Relaxed structures from a DFT study of a vacancy of Mo in free-standing monolayer MoS2 (2H) under 2% biaxial compression

They can include metastable forms and reference structures, such as a clean host or a free molecule. Learned potentials proposed many of the starting structures, and made any amorphous part.

A slab (Mo35S72, charge -2), relaxed in HSE06:
107
Lattice="18.5239 0 0 -9.262 16.0422 0 0 0 19" pbc="T T F"
S -7.673 15.132 7.832
S 3.061 1.801 7.93
S 6.179 1.785 7.936
S 9.276 1.781 7.95
S 4.629 4.454 7.95
S 7.725 4.454 7.946
S 6.175 7.126 7.947
S 9.267 7.122 7.942
S 12.361 7.116 7.947
S -4.624 9.8 7.931
S -1.542 9.805 7.943
S 1.538 9.802 7.948
S 4.623 9.797 7.943
S 7.718 9.801 7.935
S 10.81 9.795 7.924
S -6.164 12.465 7.902
S -3.082 12.475 7.925
S -0.005 12.473 7.941
S 3.067 12.462 7.942
S 6.151 12.462 7.947
S 9.243 12.486 7.9
S -1.541 15.149 7.935
S 1.535 15.144 7.949
S 4.593 15.124 7.948
S 7.638 15.117 7.944
S -4.616 15.155 7.91
S 15.532 1.736 8.013
S -0.012 1.805 8.037
S 12.386 1.776 7.961
S 10.823 4.447 7.953
S 13.921 4.43 7.965
S -1.532 4.493 7.968
S 1.541 4.466 7.977
S -3.082 7.135 7.954
S 0.003 7.146 7.954
S 3.085 7.132 7.95
Mo -7.721 13.407 9.435
Mo 6.179 -0.001 9.497
Mo 1.563 2.676 9.539
Mo 4.631 2.661 9.507
Mo 7.724 2.671 9.511
Mo 10.824 2.666 9.521
Mo 13.933 2.651 9.536
Mo 6.179 5.343 9.514
Mo 9.271 5.342 9.514
Mo 12.365 5.336 9.521
Mo -3.085 5.366 9.532
Mo -0.001 5.386 9.538
Mo 3.094 5.361 9.523
Mo -4.629 8.029 9.512
Mo -1.542 8.036 9.522
Mo 1.545 8.031 9.522
Mo 4.631 8.021 9.516
Mo 7.724 8.02 9.508
Mo 10.811 8.018 9.504
Mo -6.172 10.692 9.488
Mo -3.089 10.701 9.503
Mo -0.006 10.697 9.515
Mo 3.079 10.688 9.516
Mo 6.166 10.682 9.507
Mo 9.273 10.703 9.487
Mo 4.596 13.349 9.515
Mo -4.631 13.369 9.476
Mo -1.55 13.367 9.504
Mo 1.531 13.359 9.516
Mo 7.723 13.351 9.485
Mo 6.162 15.925 9.533
Mo -6.207 16.027 9.45
Mo -0.006 16.036 9.513
Mo 3.071 16.031 9.523
Mo -1.447 2.742 9.561
S -7.862 15.231 10.862
S -6.198 12.499 11.032
S 9.271 12.51 11.043
S -4.658 15.154 11.04
S 15.515 1.728 11.077
S 3.077 1.754 11.075
S 6.174 1.773 11.073
S 9.267 1.778 11.081
S 12.372 1.772 11.092
S 4.636 4.443 11.08
S 13.91 4.44 11.095
S -1.54 4.522 11.119
S 1.556 4.474 11.091
S 7.725 4.452 11.08
S 10.815 4.451 11.085
S 3.092 7.137 11.091
S 6.182 7.129 11.078
S 9.269 7.131 11.076
S 12.353 7.131 11.078
S -3.092 7.153 11.091
S 0.003 7.161 11.101
S -4.639 9.82 11.071
S -1.553 9.819 11.084
S 1.538 9.81 11.088
S 4.631 9.802 11.084
S 7.734 9.813 11.066
S 10.809 9.814 11.061
S -3.106 12.487 11.065
S -0.016 12.478 11.082
S 3.068 12.462 11.09
S 6.176 12.468 11.061
S -1.558 15.147 11.075
S 1.526 15.142 11.086
S 4.582 15.113 11.098
S 7.64 15.118 11.087
S -0.004 1.91 11.168

A slab (Mo35S72, charge -2, net moment 4 μB), relaxed in HSE06:
107
Lattice="18.5239 0 0 -9.262 16.0422 0 0 0 19" pbc="T T F"
S 3.084 1.786 7.937
S 6.179 1.783 7.933
S 9.271 1.781 7.934
S 12.367 1.775 7.935
S 15.479 1.75 7.944
S -1.522 4.44 7.934
S 13.912 4.443 7.936
S 1.545 4.465 7.927
S 4.635 4.46 7.933
S 7.726 4.458 7.934
S 10.818 4.455 7.935
S -3.083 7.124 7.935
S -0.001 7.131 7.932
S 3.085 7.132 7.932
S 6.178 7.135 7.934
S 9.269 7.136 7.934
S 12.356 7.13 7.934
S -4.635 9.81 7.934
S -1.549 9.802 7.932
S 1.535 9.8 7.931
S 4.621 9.8 7.93
S 7.72 9.815 7.932
S 10.806 9.82 7.934
S -6.182 12.505 7.927
S -3.091 12.478 7.932
S -0.008 12.473 7.931
S 3.07 12.467 7.928
S 6.152 12.466 7.931
S 9.251 12.517 7.94
S -4.633 15.149 7.922
S -1.546 15.15 7.932
S 1.539 15.144 7.932
S 4.618 15.135 7.934
S 7.684 15.119 7.923
S 0.046 1.72 7.973
S -7.793 15.236 7.997
Mo 3.105 0 9.501
Mo 6.175 -0.002 9.5
Mo -1.502 2.656 9.502
Mo 1.552 2.696 9.503
Mo 4.639 2.679 9.5
Mo 7.726 2.674 9.5
Mo 10.819 2.671 9.501
Mo 13.917 2.659 9.502
Mo -3.073 5.34 9.502
Mo 9.272 5.35 9.5
Mo 12.363 5.344 9.501
Mo 0.007 5.353 9.502
Mo 3.091 5.355 9.501
Mo 6.18 5.352 9.5
Mo -4.627 8.024 9.501
Mo -1.544 8.022 9.502
Mo 1.54 8.022 9.501
Mo 4.628 8.022 9.5
Mo 7.723 8.028 9.5
Mo 10.812 8.029 9.5
Mo -6.176 10.712 9.5
Mo -3.089 10.696 9.501
Mo -0.007 10.692 9.501
Mo 3.075 10.689 9.5
Mo 6.16 10.686 9.5
Mo 9.261 10.713 9.499
Mo -7.717 13.402 9.5
Mo -4.631 13.375 9.5
Mo -1.547 13.367 9.501
Mo 1.532 13.361 9.501
Mo 4.606 13.352 9.5
Mo 7.683 13.374 9.498
Mo -0.001 16.038 9.501
Mo 3.078 16.031 9.501
Mo 6.176 16.004 9.5
S 0.048 1.723 11.036
S -7.791 15.236 11.004
S 15.478 1.748 11.059
S 3.086 1.785 11.065
S 6.179 1.783 11.067
S 9.271 1.781 11.067
S 12.367 1.775 11.068
S -1.523 4.44 11.071
S 13.911 4.444 11.068
S 1.546 4.466 11.077
S 4.636 4.46 11.068
S 7.726 4.458 11.066
S 10.818 4.455 11.067
S -3.083 7.125 11.068
S -0.001 7.132 11.071
S 3.086 7.132 11.07
S 6.179 7.135 11.066
S 9.269 7.136 11.066
S 12.355 7.131 11.067
S -4.636 9.811 11.067
S -1.549 9.803 11.07
S 1.535 9.801 11.071
S 4.622 9.801 11.07
S 7.72 9.815 11.066
S 10.805 9.82 11.066
S -6.182 12.505 11.073
S -3.091 12.479 11.069
S -0.008 12.474 11.07
S 3.07 12.467 11.073
S 6.153 12.466 11.067
S 9.251 12.517 11.058
S -4.633 15.149 11.078
S -1.546 15.15 11.069
S 1.538 15.144 11.07
S 4.619 15.134 11.067
S 7.692 15.121 11.069

A slab (Mo35S72, charge -2), relaxed in HSE06:
107
Lattice="18.5239 0 0 -9.262 16.0422 0 0 0 19" pbc="T T F"
S 7.582 15.076 7.782
S 9.265 1.782 7.939
S 12.378 1.781 7.929
S 7.718 4.449 7.943
S 10.819 4.449 7.935
S 13.922 4.439 7.942
S -3.079 7.134 7.942
S 0.003 7.136 7.95
S 3.081 7.122 7.946
S 6.172 7.116 7.935
S 9.269 7.119 7.926
S 12.362 7.119 7.932
S -4.624 9.804 7.927
S -1.546 9.804 7.934
S 1.532 9.796 7.93
S 4.616 9.785 7.915
S 7.72 9.793 7.905
S 10.818 9.797 7.912
S 6.138 12.442 7.88
S -6.16 12.479 7.921
S -3.089 12.481 7.931
S -0.014 12.474 7.927
S 3.056 12.458 7.904
S 9.278 12.484 7.874
S 1.526 15.146 7.922
S 4.582 15.127 7.891
S -1.555 15.152 7.937
S 3.047 1.78 7.997
S 6.162 1.784 7.955
S 15.532 1.762 7.96
S 1.543 4.449 7.995
S 4.622 4.443 7.964
S -1.522 4.481 7.969
S -7.752 15.172 7.963
S -4.647 15.163 7.953
S 0.001 1.746 8.099
Mo 7.707 13.352 9.403
Mo 6.175 15.943 9.444
Mo 4.629 2.666 9.54
Mo 7.724 2.67 9.513
Mo 10.823 2.666 9.5
Mo 13.932 2.651 9.501
Mo 6.179 5.344 9.514
Mo 9.271 5.342 9.501
Mo 12.365 5.336 9.502
Mo -3.085 5.363 9.518
Mo 0.002 5.383 9.544
Mo 3.094 5.364 9.533
Mo -4.628 8.026 9.501
Mo -1.542 8.034 9.513
Mo 1.544 8.031 9.514
Mo 4.63 8.022 9.501
Mo 7.723 8.019 9.488
Mo 10.811 8.018 9.489
Mo -6.171 10.693 9.487
Mo -3.087 10.699 9.5
Mo -0.005 10.697 9.501
Mo 3.079 10.689 9.487
Mo 6.164 10.681 9.468
Mo 9.268 10.7 9.462
Mo 4.602 13.349 9.457
Mo -7.716 13.395 9.461
Mo -4.628 13.366 9.502
Mo -1.547 13.366 9.502
Mo 1.534 13.36 9.489
Mo -6.197 16.026 9.542
Mo -3.084 16.04 9.516
Mo -0.003 16.037 9.501
Mo 3.075 16.032 9.484
Mo -1.457 2.723 9.556
Mo 1.552 2.692 9.598
S 7.752 15.169 10.9
S 15.502 1.71 11.041
S 7.725 9.818 11.038
S 10.798 9.814 11.047
S 6.18 12.482 11.007
S 9.243 12.513 11.006
S 4.621 15.119 11.032
S -7.751 15.168 11.043
S 3.089 1.765 11.128
S 6.187 1.775 11.091
S 9.278 1.777 11.071
S 12.378 1.766 11.06
S 10.819 4.449 11.067
S 13.908 4.432 11.072
S -1.547 4.509 11.11
S 1.555 4.506 11.121
S 4.641 4.46 11.096
S 7.731 4.456 11.076
S -3.092 7.147 11.08
S 6.185 7.139 11.067
S 9.268 7.134 11.059
S 12.351 7.127 11.063
S 0.001 7.166 11.097
S 3.096 7.152 11.087
S -4.638 9.812 11.065
S -1.547 9.817 11.075
S 1.545 9.817 11.071
S 4.635 9.813 11.056
S -6.193 12.484 11.05
S -3.091 12.477 11.072
S -0.001 12.478 11.068
S 3.084 12.471 11.052
S -4.625 15.137 11.083
S -1.541 15.145 11.076
S 1.544 15.141 11.061
S -0.004 1.937 11.218

A slab (Mo35S72, charge -2, net moment 2 μB), relaxed in HSE06:
107
Lattice="18.5239 0 0 -9.262 16.0422 0 0 0 19" pbc="T T F"
S 0.032 1.84 7.833
S 9.25 1.774 7.816
S 12.358 1.774 7.797
S 15.484 1.755 7.812
S 4.616 4.423 7.837
S 7.711 4.445 7.813
S -1.533 4.483 7.807
S 1.551 4.459 7.841
S 10.807 4.455 7.8
S 13.905 4.453 7.797
S -3.09 7.15 7.81
S -0.003 7.149 7.808
S 3.083 7.132 7.812
S 6.175 7.129 7.813
S 9.268 7.142 7.813
S 12.35 7.144 7.816
S -1.562 9.824 7.83
S 1.53 9.811 7.813
S 4.627 9.805 7.812
S 7.74 9.833 7.837
S -0.027 12.482 7.83
S 3.069 12.47 7.808
S 6.175 12.47 7.841
S 1.525 15.143 7.81
S 4.614 15.128 7.807
S 7.685 15.094 7.833
S 3.024 1.689 7.93
S 6.146 1.754 7.865
S -4.642 9.834 7.853
S 10.816 9.842 7.865
S -3.129 12.501 7.894
S 9.311 12.578 7.93
S -1.576 15.145 7.853
S -6.206 12.542 7.95
S -4.703 15.146 7.95
Mo -1.516 2.701 9.37
Mo 4.619 2.663 9.435
Mo 7.717 2.671 9.394
Mo 10.812 2.67 9.367
Mo 13.91 2.663 9.359
Mo 6.173 5.344 9.382
Mo 9.264 5.346 9.371
Mo 12.355 5.343 9.367
Mo -3.087 5.363 9.369
Mo 0.002 5.381 9.384
Mo 3.09 5.368 9.395
Mo -4.629 8.025 9.391
Mo -1.545 8.033 9.384
Mo 1.54 8.032 9.38
Mo 4.626 8.024 9.377
Mo 7.72 8.024 9.381
Mo 10.807 8.023 9.394
Mo -3.087 10.695 9.428
Mo -0.006 10.698 9.393
Mo 3.076 10.692 9.38
Mo 6.158 10.682 9.395
Mo 9.265 10.71 9.435
Mo -1.544 13.368 9.428
Mo 1.532 13.363 9.384
Mo 4.603 13.35 9.384
Mo 7.671 13.36 9.45
S -8.436 15.565 9.368
Mo -0.002 16.038 9.391
Mo 3.074 16.034 9.369
Mo 6.165 16.004 9.37
Mo 1.528 2.719 9.45
Mo -6.163 10.692 9.46
Mo -4.633 13.37 9.516
Mo -3.079 16.033 9.46
Mo -7.678 13.329 9.616
Mo -6.12 16.026 9.616
S 9.278 1.788 10.948
S 12.365 1.781 10.929
S 15.47 1.763 10.919
S 13.902 4.443 10.929
S -1.547 4.48 10.941
S 7.725 4.463 10.946
S 10.813 4.452 10.932
S -3.084 7.126 10.95
S 6.173 7.131 10.943
S 9.259 7.121 10.946
S 12.352 7.113 10.948
S 1.548 15.15 10.95
S 4.609 15.142 10.941
S 6.19 1.802 10.991
S -0.007 1.858 10.973
S 1.539 4.52 10.975
S 4.636 4.475 10.966
S 3.086 7.149 10.954
S -0.002 7.151 10.955
S -4.613 9.77 10.995
S -1.532 9.795 10.972
S 1.541 9.805 10.954
S 4.614 9.795 10.954
S 7.705 9.79 10.966
S 10.796 9.78 10.991
S 6.118 12.45 10.975
S -3.052 12.456 11.023
S 0.013 12.471 10.972
S 3.068 12.468 10.955
S 7.65 15.119 10.973
S -1.506 15.152 10.995
S 3.073 1.85 11.058
S -6.128 12.405 11.119
S 9.196 12.456 11.058
S -4.545 15.146 11.12
S -7.681 15.129 11.203

A slab (Mo35S72, charge -2), relaxed in HSE06:
107
Lattice="18.5239 0 0 -9.262 16.0422 0 0 0 19" pbc="T T F"
S -7.67 15.137 7.82
S 3.059 1.803 7.927
S 6.177 1.786 7.927
S 9.274 1.781 7.936
S 12.384 1.778 7.945
S 10.822 4.447 7.938
S 4.628 4.453 7.941
S 7.723 4.453 7.934
S -3.081 7.133 7.942
S 0.003 7.141 7.944
S 3.083 7.129 7.939
S 6.174 7.124 7.932
S 9.267 7.121 7.925
S 12.362 7.116 7.932
S -4.623 9.799 7.916
S -1.542 9.803 7.93
S 1.536 9.8 7.934
S 4.62 9.794 7.925
S 7.717 9.799 7.914
S 10.812 9.795 7.904
S -6.16 12.465 7.885
S -3.081 12.475 7.912
S -0.007 12.473 7.927
S 3.063 12.461 7.922
S 6.145 12.457 7.92
S 9.248 12.486 7.873
S -1.543 15.149 7.923
S 1.532 15.145 7.932
S 4.588 15.125 7.924
S 7.616 15.105 7.892
S -4.617 15.158 7.901
S 15.533 1.741 7.996
S 13.922 4.431 7.951
S -1.53 4.489 7.96
S 1.539 4.458 7.974
S -0.015 1.773 8.061
Mo -7.716 13.41 9.415
Mo 7.72 13.353 9.447
Mo -6.205 16.031 9.443
Mo 6.179 -0.001 9.487
Mo 1.564 2.673 9.546
Mo 4.631 2.662 9.501
Mo 7.724 2.671 9.5
Mo 10.823 2.666 9.506
Mo 13.932 2.652 9.521
Mo 6.179 5.344 9.503
Mo 9.271 5.343 9.499
Mo 12.365 5.336 9.507
Mo -3.085 5.365 9.521
Mo -0.001 5.384 9.532
Mo 3.094 5.36 9.515
Mo -4.629 8.029 9.498
Mo -1.542 8.035 9.51
Mo 1.544 8.03 9.511
Mo 4.63 8.021 9.501
Mo 7.724 8.021 9.49
Mo 10.811 8.019 9.487
Mo -6.173 10.693 9.47
Mo -3.089 10.7 9.49
Mo -0.006 10.697 9.501
Mo 3.078 10.688 9.499
Mo 6.166 10.682 9.486
Mo 9.273 10.704 9.464
Mo 4.595 13.349 9.49
Mo -4.631 13.368 9.463
Mo -1.55 13.367 9.492
Mo 1.53 13.359 9.499
Mo 6.159 15.928 9.507
Mo -0.006 16.036 9.499
Mo 3.069 16.031 9.504
Mo -1.448 2.74 9.556
S -7.859 15.226 10.853
S 7.734 9.817 11.045
S 10.806 9.817 11.042
S -6.2 12.498 11.015
S 6.18 12.474 11.033
S 9.266 12.516 11.013
S 7.653 15.128 11.039
S -4.656 15.152 11.03
S 15.51 1.723 11.062
S 3.083 1.753 11.074
S 6.177 1.772 11.065
S 9.268 1.778 11.067
S 12.372 1.77 11.076
S 4.638 4.446 11.072
S 13.908 4.439 11.082
S -1.542 4.522 11.112
S 1.557 4.479 11.088
S 7.726 4.453 11.068
S 10.815 4.451 11.07
S 3.093 7.14 11.08
S 6.184 7.133 11.064
S 9.269 7.134 11.059
S 12.351 7.132 11.063
S -3.093 7.153 11.079
S 0.003 7.162 11.092
S -4.641 9.82 11.056
S -1.553 9.82 11.071
S 1.539 9.812 11.074
S 4.633 9.805 11.066
S -3.106 12.486 11.052
S -0.014 12.478 11.068
S 3.071 12.463 11.071
S -1.556 15.147 11.063
S 1.528 15.141 11.07
S 4.585 15.112 11.074
S -0.004 1.92 11.18

A slab (Mo35S72, charge +1, net moment 1 μB), relaxed in rev-vdW-DF2:
107
Lattice="18.6397 0 0 -9.3199 16.1425 0 0 0 19" pbc="T T F"
S 0.039 1.787 7.822
S 3.126 1.806 7.81
S 1.564 4.507 7.835
S -6.226 12.567 7.85
S -4.637 15.244 7.833
S -7.751 15.278 7.815
S 15.55 1.748 7.892
S 6.232 1.802 7.851
S 9.334 1.796 7.873
S 12.438 1.786 7.886
S -1.549 4.466 7.853
S 4.676 4.497 7.852
S 7.779 4.491 7.867
S 10.879 4.482 7.872
S 13.982 4.466 7.869
S -3.109 7.168 7.859
S 0 7.177 7.854
S 3.114 7.182 7.864
S 6.222 7.185 7.873
S 9.321 7.179 7.872
S 12.423 7.172 7.866
S -4.667 9.866 7.858
S -1.555 9.864 7.862
S 1.556 9.867 7.873
S 4.661 9.871 7.885
S 7.765 9.877 7.886
S 10.859 9.874 7.868
S -3.105 12.555 7.853
S 0.004 12.556 7.873
S 3.109 12.557 7.893
S 6.21 12.562 7.923
S 9.288 12.589 7.888
S -1.544 15.248 7.862
S 1.56 15.244 7.885
S 4.667 15.24 7.924
S 7.824 15.276 8.01
Mo 3.101 0.007 9.393
Mo 6.214 0.01 9.44
Mo -1.518 2.653 9.44
Mo 1.556 2.684 9.394
Mo 4.661 2.691 9.431
Mo 0.005 5.374 9.434
Mo 3.117 5.377 9.442
Mo 15.535 5.369 9.447
Mo -4.661 8.071 9.45
Mo -1.555 8.065 9.448
Mo -3.114 10.764 9.447
Mo 12.417 10.769 9.445
Mo -7.783 13.5 9.436
Mo -4.665 13.46 9.432
Mo 9.318 0.003 9.464
Mo 12.418 0.002 9.486
Mo 7.773 2.695 9.455
Mo 10.882 2.693 9.469
Mo 13.999 2.679 9.473
Mo 6.22 5.383 9.455
Mo 9.327 5.384 9.462
Mo 12.433 5.378 9.459
Mo 1.551 8.065 9.454
Mo 4.662 8.069 9.465
Mo 7.773 8.077 9.469
Mo 10.874 8.077 9.459
Mo -0.006 10.759 9.459
Mo 3.101 10.758 9.475
Mo 6.211 10.752 9.487
Mo 9.319 10.783 9.472
Mo 1.547 13.45 9.475
Mo 4.647 13.444 9.503
Mo -1.56 13.454 9.452
Mo 7.753 13.48 9.527
Mo 6.234 16.116 9.529
S 0.021 1.667 10.911
S -7.875 15.331 10.901
S 3.091 1.785 11.006
S 6.208 1.798 11.034
S -1.536 4.465 11.022
S 1.553 4.461 11.015
S 4.662 4.477 11.035
S 7.771 4.486 11.049
S 13.992 4.485 11.05
S -3.105 7.167 11.037
S -0.003 7.16 11.036
S 3.102 7.161 11.044
S 12.431 7.177 11.045
S -4.667 9.871 11.037
S -1.565 9.859 11.04
S 10.88 9.874 11.049
S -6.223 12.581 11.019
S -3.122 12.561 11.034
S -1.568 15.249 11.042
S -4.682 15.256 11.013
S 9.319 1.798 11.053
S 12.433 1.801 11.067
S 15.565 1.793 11.073
S 10.88 4.489 11.054
S 6.218 7.171 11.053
S 9.328 7.177 11.054
S 1.541 9.853 11.052
S 4.65 9.851 11.067
S 7.777 9.866 11.067
S 3.085 12.543 11.077
S 6.193 12.529 11.09
S -0.018 12.551 11.052
S 9.335 12.583 11.071
S 1.536 15.244 11.067
S 4.627 15.24 11.09
S 7.673 15.189 11.19

A slab (Mo35S72), relaxed in rev-vdW-DF2:
107
Lattice="18.6397 0 0 -9.3199 16.1425 0 0 0 19" pbc="T T F"
S -0.01 1.844 7.796
S 3.095 1.791 7.791
S 6.22 1.793 7.841
S 1.553 4.516 7.837
S 4.661 4.492 7.843
S -7.711 15.198 7.761
S -4.631 15.231 7.829
S 9.331 1.793 7.873
S 12.441 1.786 7.896
S 15.555 1.753 7.916
S -1.567 4.484 7.868
S 7.771 4.487 7.863
S 10.876 4.48 7.878
S 13.98 4.466 7.883
S -3.11 7.175 7.868
S -0.002 7.185 7.859
S 3.11 7.189 7.861
S 6.217 7.183 7.872
S 9.318 7.177 7.876
S 12.422 7.17 7.876
S -4.66 9.86 7.865
S -1.549 9.866 7.868
S 1.562 9.874 7.876
S 4.667 9.88 7.888
S 7.765 9.879 7.892
S 10.858 9.871 7.877
S -6.216 12.539 7.856
S -3.096 12.548 7.854
S 0.014 12.558 7.876
S 3.125 12.566 7.9
S 6.235 12.583 7.944
S 9.292 12.59 7.902
S -1.537 15.242 7.859
S 1.571 15.245 7.889
S 4.698 15.253 7.948
S 7.905 15.325 8.084
Mo 6.216 0.002 9.432
Mo 1.516 2.672 9.371
Mo 4.641 2.68 9.412
Mo 7.761 2.69 9.447
Mo -0.001 5.386 9.438
Mo 3.11 5.383 9.437
Mo 6.21 5.376 9.448
Mo -4.657 13.448 9.429
Mo -7.765 13.482 9.441
Mo -6.252 16.12 9.359
Mo 9.32 -0.001 9.463
Mo 12.424 0.004 9.496
Mo -1.526 2.678 9.463
Mo 10.876 2.69 9.472
Mo 13.994 2.682 9.49
Mo 9.318 5.38 9.462
Mo 12.427 5.377 9.468
Mo 15.527 5.385 9.46
Mo -4.66 8.071 9.46
Mo -1.553 8.072 9.456
Mo 1.553 8.072 9.455
Mo 4.659 8.072 9.463
Mo 7.768 8.073 9.47
Mo 10.87 8.073 9.465
Mo -3.106 10.762 9.453
Mo 0.001 10.762 9.463
Mo 3.108 10.764 9.478
Mo 6.215 10.757 9.493
Mo 9.319 10.777 9.482
Mo 12.426 10.754 9.454
Mo -1.554 13.452 9.453
Mo 1.556 13.452 9.479
Mo 4.659 13.451 9.518
Mo 7.775 13.494 9.557
Mo 6.256 16.128 9.565
S -7.853 15.287 10.919
S -0.007 1.723 10.951
S 3.059 1.763 10.968
S 6.187 1.792 11.02
S 9.306 1.796 11.049
S -1.545 4.493 11.034
S 1.552 4.454 11
S 4.647 4.461 11.021
S 7.757 4.478 11.042
S -3.104 7.178 11.049
S 0.001 7.167 11.041
S 3.102 7.162 11.042
S 6.21 7.162 11.049
S -4.658 9.868 11.046
S -1.557 9.865 11.047
S -6.208 12.563 11.021
S -3.115 12.562 11.036
S -1.569 15.248 11.039
S -4.693 15.259 10.99
S 12.424 1.801 11.076
S 15.559 1.809 11.097
S 10.869 4.486 11.057
S 13.984 4.49 11.062
S 9.32 7.17 11.055
S 12.427 7.176 11.053
S 1.547 9.857 11.055
S 4.653 9.852 11.069
S 7.774 9.86 11.072
S 10.88 9.867 11.056
S 3.092 12.547 11.083
S 6.202 12.532 11.102
S -0.011 12.555 11.054
S 9.349 12.573 11.085
S 1.538 15.246 11.07
S 4.633 15.245 11.105
S 7.672 15.188 11.239

A slab (Mo35S72, charge -1, net moment 1 μB), relaxed in rev-vdW-DF2:
107
Lattice="18.6397 0 0 -9.3199 16.1425 0 0 0 19" pbc="T T F"
S -7.693 15.205 7.738
S 3.108 1.82 7.854
S 6.231 1.802 7.89
S 9.342 1.794 7.927
S 1.553 4.501 7.921
S 4.665 4.499 7.907
S 7.779 4.491 7.918
S 10.889 4.478 7.938
S -3.103 7.163 7.933
S -0.001 7.172 7.928
S 3.106 7.181 7.924
S 6.217 7.184 7.926
S 9.323 7.177 7.926
S 12.431 7.164 7.931
S -4.658 9.857 7.91
S -1.55 9.858 7.92
S 1.554 9.864 7.93
S 4.655 9.869 7.936
S 7.762 9.877 7.932
S 10.864 9.87 7.912
S -6.211 12.542 7.876
S -3.095 12.547 7.891
S 0.008 12.551 7.922
S 3.106 12.554 7.947
S 9.275 12.59 7.913
S -4.634 15.246 7.857
S -1.536 15.243 7.902
S 1.565 15.242 7.941
S 15.59 1.739 8.018
S 0.015 1.768 7.963
S 12.459 1.785 7.962
S -1.548 4.46 7.958
S 13.998 4.453 7.955
S 6.2 12.565 7.974
S 4.671 15.242 7.992
S 7.825 15.287 8.11
Mo 3.083 0.006 9.4
Mo -7.773 13.518 9.422
Mo 6.218 0.002 9.472
Mo 1.566 2.678 9.473
Mo 4.664 2.687 9.473
Mo 7.773 2.691 9.5
Mo 10.885 2.688 9.531
Mo -3.103 5.381 9.534
Mo 0.004 5.386 9.523
Mo 3.113 5.385 9.507
Mo 6.219 5.382 9.505
Mo 9.327 5.382 9.516
Mo 12.437 5.375 9.529
Mo -4.658 8.074 9.514
Mo -1.552 8.072 9.518
Mo 1.552 8.07 9.518
Mo 4.658 8.07 9.518
Mo 7.772 8.078 9.517
Mo 10.875 8.078 9.511
Mo -6.216 10.765 9.488
Mo -3.109 10.765 9.497
Mo -0.005 10.759 9.514
Mo 3.098 10.756 9.529
Mo 6.205 10.751 9.533
Mo 9.324 10.785 9.507
Mo 1.544 13.445 9.528
Mo -4.66 13.457 9.453
Mo -1.559 13.451 9.495
Mo -0.003 16.139 9.513
Mo -1.486 2.681 9.58
Mo 14.006 2.674 9.566
Mo 4.636 13.439 9.564
Mo 7.748 13.466 9.571
Mo 3.093 16.136 9.552
Mo 6.219 16.082 9.628
S -7.935 15.37 10.849
S 3.1 1.765 11.044
S -6.236 12.599 11.033
S -4.698 15.261 11.025
S 0.009 1.799 11.121
S 6.205 1.786 11.071
S 9.312 1.792 11.102
S 12.427 1.791 11.138
S -1.541 4.509 11.126
S 1.566 4.462 11.089
S 4.664 4.466 11.084
S 7.767 4.48 11.096
S 10.875 4.487 11.114
S 13.99 4.486 11.131
S -3.107 7.185 11.111
S 0.002 7.178 11.111
S 3.106 7.166 11.105
S 6.218 7.171 11.101
S 9.326 7.179 11.103
S 12.428 7.183 11.105
S -4.667 9.883 11.088
S -1.565 9.872 11.099
S 1.541 9.859 11.11
S 4.652 9.852 11.118
S 7.783 9.875 11.107
S 10.879 9.884 11.091
S 3.077 12.536 11.133
S 6.194 12.526 11.139
S -3.13 12.569 11.073
S -0.024 12.553 11.102
S 9.351 12.602 11.09
S -1.577 15.245 11.083
S 1.524 15.238 11.122
S 15.571 1.78 11.17
S 4.602 15.218 11.166
S 7.645 15.163 11.262
